Relaxed structures from a DFT study of one Pd atom on free-standing monolayer 1H-TaS2 with one Ta vacancy

They can include metastable forms and reference structures, such as a clean host or a free molecule. Learned potentials proposed many of the starting structures, and made any amorphous part.

A slab (PdS32Ta15), relaxed in rev-vdW-DF2:
48
Lattice="13.3021 0 0 -6.6511 11.52 0 0 0 17" pbc="T T F"
S 0.005 2.143 6.52
S 1.7 4.921 6.546
S 3.384 1.915 6.584
S 9.922 1.853 6.577
S 8.289 4.836 6.628
S -1.692 4.949 6.551
S 6.69 1.943 6.664
S 5.032 4.854 6.704
S -3.313 7.719 6.699
S 0.005 7.742 6.673
S 3.376 7.707 6.748
S -1.644 10.538 6.65
S 1.664 10.578 6.704
S 6.616 7.759 6.777
S 5.011 10.567 6.828
S -5.161 10.673 7.383
Ta 1.766 3.008 8.014
Ta 11.47 3.001 7.991
Ta 6.637 0.029 8.235
Ta 5.027 2.885 8.217
Ta 8.336 2.961 8.207
Ta 9.929 5.737 8.224
Ta 0.013 5.776 8.166
Ta 3.32 5.752 8.244
Ta 3.579 0.071 8.278
Ta 6.728 5.762 8.282
Ta -1.644 8.649 8.273
Ta 1.665 8.638 8.267
Ta 3.333 11.431 8.257
Ta 8.36 8.408 8.356
Ta 4.915 8.754 8.365
S -0.084 1.466 8.698
S -4.863 10.526 9.586
S 10.057 1.929 9.717
S 3.26 1.979 9.745
S 1.606 4.723 9.729
S -1.622 4.75 9.698
S 6.689 1.953 9.781
S 4.999 4.808 9.791
S 8.339 4.776 9.849
S 0.011 7.639 9.8
S 3.275 7.605 9.844
S 1.589 10.57 9.804
S -3.231 7.608 9.88
S 6.621 7.702 9.913
S -1.6 10.558 9.878
S 4.514 10.398 10.204
Pd 6.545 11.4 10.48

A slab (PdS32Ta15), relaxed in rev-vdW-DF2:
48
Lattice="13.3021 0 0 -6.6511 11.52 0 0 0 17" pbc="T T F"
S 3.476 1.897 6.731
S 1.728 4.937 6.814
S -1.527 10.49 6.819
S 6.744 1.922 6.868
S 9.992 1.897 6.917
S -1.621 4.791 6.923
S 5.028 4.84 6.932
S 8.357 4.791 6.865
S -3.225 7.631 6.85
S 0.071 7.674 6.897
S 6.647 7.685 6.905
S 0.049 2.018 6.97
S 3.383 7.67 6.961
S 1.749 10.538 6.953
S 4.999 10.494 7.023
S -5.052 10.616 7.378
Ta 1.826 2.963 8.127
Ta 3.637 0.035 8.376
Ta 6.707 0.018 8.445
Ta 5.087 2.858 8.421
Ta 8.415 8.387 8.431
Ta 10.007 0.029 8.533
Ta 8.307 2.929 8.477
Ta 11.537 2.888 8.501
Ta 6.763 5.733 8.478
Ta 9.963 5.736 8.472
Ta 0.029 5.773 8.465
Ta 3.364 5.761 8.509
Ta -1.596 8.605 8.451
Ta 1.686 8.592 8.513
Ta 4.996 8.672 8.502
S 12.613 0.667 9.161
S -4.977 10.587 9.508
S 3.302 1.911 9.896
S 6.677 1.92 10.03
S 1.625 4.678 10.001
S -1.633 4.798 10.05
S 5.035 4.784 10.014
S 6.707 7.697 10.043
S -1.591 10.531 10.025
S 1.674 10.552 10.044
S 9.905 1.958 10.101
S 8.348 4.798 10.082
S -3.235 7.652 10.051
S 0.026 7.656 10.061
S 3.372 7.683 10.094
Pd 0.28 2.522 10.231
S 4.891 10.593 10.269

A slab (PdS32Ta15), relaxed in rev-vdW-DF2:
48
Lattice="13.3021 0 0 -6.6511 11.52 0 0 0 17" pbc="T T F"
S 3.31 1.907 6.927
S 9.986 1.909 6.928
S 4.991 4.805 6.918
S 8.302 4.807 6.919
S -1.655 4.857 6.891
S 1.653 4.858 6.891
S -3.309 7.671 6.947
S -0.003 7.676 6.917
S 3.304 7.675 6.947
S 6.65 7.66 6.941
S -4.924 10.504 6.919
S 4.917 10.502 6.918
S -1.673 10.558 6.928
S 1.668 10.558 6.93
S 6.651 1.916 6.957
S -0.001 1.854 7.376
Ta 4.986 2.924 8.5
Ta 8.313 2.922 8.5
Ta 1.834 3.055 8.5
Ta 11.467 3.058 8.5
Ta 3.334 5.734 8.5
Ta 6.645 5.726 8.5
Ta 9.957 5.73 8.5
Ta 0 5.779 8.5
Ta -4.96 8.602 8.5
Ta -1.616 8.641 8.5
Ta 1.617 8.644 8.5
Ta 4.964 8.597 8.5
Pd 6.648 10.924 8.501
Ta -3.298 11.5 8.5
Ta -0.006 11.497 8.5
Ta 3.299 11.499 8.5
S -0.001 1.853 9.625
S 6.651 1.916 10.043
S 3.311 1.907 10.074
S 9.985 1.909 10.072
S 4.991 4.805 10.081
S 8.302 4.808 10.081
S -1.655 4.858 10.109
S 1.653 4.859 10.109
S -3.309 7.671 10.053
S -0.003 7.676 10.082
S 3.304 7.675 10.053
S 6.649 7.66 10.059
S -4.923 10.503 10.082
S 4.917 10.501 10.083
S -1.674 10.557 10.072
S 1.668 10.558 10.07

A slab (PdS32Ta15), relaxed in rev-vdW-DF2:
48
Lattice="13.3021 0 0 -6.6511 11.52 0 0 0 17" pbc="T T F"
S -0.001 2.228 6.696
S 3.303 1.875 6.999
S 6.643 1.896 6.984
S 9.989 1.879 6.998
S 4.984 4.795 7.008
S 8.314 4.798 7.014
S -1.707 4.887 6.962
S 1.7 4.883 6.959
S -3.371 7.712 7.038
S 3.369 7.708 7.034
S -1.673 10.564 7.036
S 1.667 10.564 7.037
S -0.003 7.724 7.061
S 6.654 7.7 7.106
S -5.03 10.592 7.108
S 5.024 10.586 7.108
Ta -1.549 2.875 8.425
Ta 1.562 2.882 8.437
Ta 0.002 5.71 8.531
Ta 6.649 0.012 8.585
Ta 5.007 2.867 8.554
Ta 8.279 2.863 8.553
Ta 6.639 5.723 8.603
Ta -3.325 5.78 8.571
Ta 3.325 5.773 8.567
Ta -1.716 8.666 8.604
Ta 1.721 8.658 8.602
Ta -3.352 11.482 8.614
Ta 3.348 11.479 8.61
Ta -4.968 8.67 8.665
Ta 4.97 8.66 8.665
Pd 6.647 11.09 8.823
S -0.001 1.901 10.017
S 3.255 1.932 10.07
S 6.643 1.92 10.145
S 10.038 1.936 10.061
S -1.663 4.753 10.074
S 1.665 4.757 10.081
S 4.961 4.764 10.139
S 8.336 4.764 10.133
S -0.002 7.659 10.094
S -3.312 7.633 10.188
S 3.306 7.63 10.187
S 6.653 7.632 10.187
S -1.65 10.563 10.169
S 1.644 10.562 10.164
S -4.894 10.493 10.304
S 4.885 10.488 10.301

A slab (PdS32Ta15), relaxed in rev-vdW-DF2:
48
Lattice="13.3021 0 0 -6.6511 11.52 0 0 0 17" pbc="T T F"
S -4.721 10.405 6.697
S 3.278 1.923 6.999
S 6.638 1.924 7.015
S -1.663 4.75 7.039
S 1.663 4.795 7.037
S 4.968 4.812 6.975
S 8.304 4.809 7.014
S -3.28 7.604 6.962
S 3.331 7.683 7.037
S 6.625 7.72 6.999
S -1.574 10.558 6.962
S 1.705 10.585 7.04
S 0.006 1.875 7.116
S 9.984 1.915 7.115
S 0.034 7.66 7.061
S 5.03 10.577 7.117
Ta -4.937 8.739 8.438
Ta -3.386 11.426 8.437
Ta -1.708 8.665 8.531
Ta 1.627 2.88 8.613
Ta 4.973 2.922 8.557
Ta 8.263 2.909 8.605
Ta -0.004 5.697 8.602
Ta 3.353 5.744 8.586
Ta -3.315 5.754 8.569
Ta 6.608 5.753 8.558
Ta 1.715 8.674 8.603
Ta 4.97 8.669 8.614
Ta 0.01 11.514 8.57
Ta -1.635 2.886 8.669
Ta 3.334 11.493 8.669
Pd 12.927 0.217 8.828
S -5.011 10.573 10.024
S 3.303 1.853 10.073
S 6.599 1.918 10.137
S 8.29 4.846 10.137
S -3.365 7.705 10.081
S -0.02 7.691 10.092
S 6.698 7.733 10.074
S -1.704 10.582 10.08
S 9.925 1.95 10.186
S -1.699 4.846 10.186
S 1.672 4.815 10.168
S 4.988 4.8 10.157
S 3.317 7.664 10.168
S 1.605 10.567 10.186
S -0.012 2.046 10.303
S 4.873 10.508 10.302

A slab (PdS32Ta15), relaxed in rev-vdW-DF2:
48
Lattice="13.3021 0 0 -6.6511 11.52 0 0 0 17" pbc="T T F"
S 3.304 1.913 6.925
S 6.659 1.923 6.922
S 9.955 1.933 6.932
S -0.021 2.015 6.921
S -1.663 4.817 6.943
S 1.65 4.799 6.934
S 8.315 4.792 6.922
S -3.272 7.663 6.888
S -0.003 7.682 6.909
S 3.32 7.692 6.934
S 6.646 7.702 6.925
S -1.622 10.522 6.888
S 4.896 10.531 6.922
S 1.648 10.551 6.943
S 4.986 4.801 6.96
S -5.053 10.597 7.381
Ta 6.629 0.016 8.5
Ta 9.916 0.008 8.5
Ta 3.566 0.056 8.501
Pd 12.772 0.307 8.5
Ta 5.022 2.848 8.5
Ta 1.661 2.908 8.499
Ta 8.288 2.895 8.5
Ta 11.603 2.929 8.5
Ta 6.695 5.747 8.5
Ta 0.011 5.81 8.499
Ta 3.308 5.77 8.5
Ta 9.951 5.771 8.5
Ta 8.386 8.403 8.501
Ta -1.64 8.627 8.5
Ta 1.625 8.606 8.499
Ta 4.963 8.626 8.499
S -5.053 10.597 9.621
S 4.986 4.801 10.039
S 3.304 1.913 10.075
S 6.659 1.923 10.078
S 9.955 1.933 10.067
S -0.021 2.015 10.078
S -1.663 4.817 10.056
S 1.65 4.799 10.065
S 8.315 4.792 10.078
S -3.272 7.663 10.112
S -0.003 7.681 10.091
S 3.32 7.692 10.066
S 6.646 7.702 10.075
S -1.621 10.522 10.112
S 4.896 10.531 10.077
S 1.648 10.551 10.056

A slab (PdS32Ta15), relaxed in rev-vdW-DF2:
48
Lattice="13.3021 0 0 -6.6511 11.52 0 0 0 17" pbc="T T F"
S -1.603 10.583 6.749
S 3.363 1.935 6.778
S 9.943 1.932 6.785
S 6.651 2.011 6.801
S -1.656 4.78 6.78
S 1.65 4.785 6.79
S 5.031 4.866 6.812
S 8.267 4.875 6.82
S -3.335 7.644 6.82
S -0.003 7.645 6.812
S 3.33 7.646 6.824
S -4.915 10.594 6.844
S 1.602 10.584 6.75
S 4.909 10.584 6.843
S 6.648 7.819 6.988
S 0 1.736 7.286
Ta 6.65 0.055 8.323
Ta -1.687 8.679 8.331
Ta 1.675 8.679 8.332
Ta -3.259 11.44 8.317
Ta 3.266 11.437 8.318
Ta 1.871 2.939 8.39
Ta 11.439 2.944 8.39
Ta 4.988 2.958 8.382
Ta 8.304 2.955 8.381
Ta -0.008 5.708 8.368
Ta 3.326 5.712 8.374
Ta 9.98 5.716 8.372
Ta 6.634 5.822 8.394
Ta -4.821 8.803 8.418
Ta 4.815 8.788 8.427
S 0.001 1.459 9.381
S 9.938 1.886 9.947
S 6.652 1.966 9.922
S -3.243 7.612 9.922
S 3.233 7.613 9.926
S -0.005 7.669 9.869
S -1.56 10.576 9.906
S 1.555 10.577 9.907
S 3.366 1.887 9.954
S -1.641 4.774 9.974
S 1.632 4.778 9.966
S 5.007 4.864 9.97
S 8.29 4.875 9.957
Pd 6.648 10.649 10.001
S 6.649 8.101 10.061
S -4.395 10.399 10.248
S 4.389 10.401 10.251

A slab (PdS32Ta15), relaxed in rev-vdW-DF2:
48
Lattice="13.3021 0 0 -6.6511 11.52 0 0 0 17" pbc="T T F"
S 3.299 1.911 6.938
S 6.63 1.923 6.942
S 9.982 1.918 6.941
S -1.667 4.804 6.914
S 1.636 4.826 6.937
S 4.983 4.803 6.917
S 8.304 4.815 6.947
S -3.331 7.693 6.926
S -0.006 7.686 6.927
S 3.292 7.689 6.934
S 6.645 7.708 6.938
S -1.673 10.553 6.932
S 1.656 10.557 6.916
S -0.005 1.936 6.984
S -4.996 10.565 6.968
S 4.971 10.558 6.986
Ta 6.652 0.001 8.5
Ta 9.911 0.01 8.5
Pd 13.298 0.004 8.5
Ta 1.693 2.922 8.5
Ta 4.983 2.915 8.5
Ta 8.286 2.891 8.5
Ta 11.604 2.93 8.5
Ta 3.345 5.75 8.5
Ta 6.615 5.748 8.5
Ta -3.319 5.769 8.5
Ta -0.043 5.783 8.5
Ta -4.973 8.621 8.5
Ta -1.658 8.627 8.5
Ta 4.966 8.592 8.5
Ta 1.629 8.658 8.5
Ta -3.301 11.518 8.5
S -0.005 1.936 10.016
S -4.996 10.565 10.032
S 4.971 10.559 10.014
S 3.299 1.911 10.063
S 6.63 1.923 10.058
S 9.982 1.918 10.059
S -1.666 4.804 10.086
S 1.636 4.826 10.063
S 4.982 4.803 10.083
S 8.304 4.815 10.053
S -3.331 7.693 10.074
S -0.006 7.686 10.073
S 3.292 7.689 10.066
S 6.645 7.708 10.062
S -1.673 10.553 10.068
S 1.656 10.557 10.085
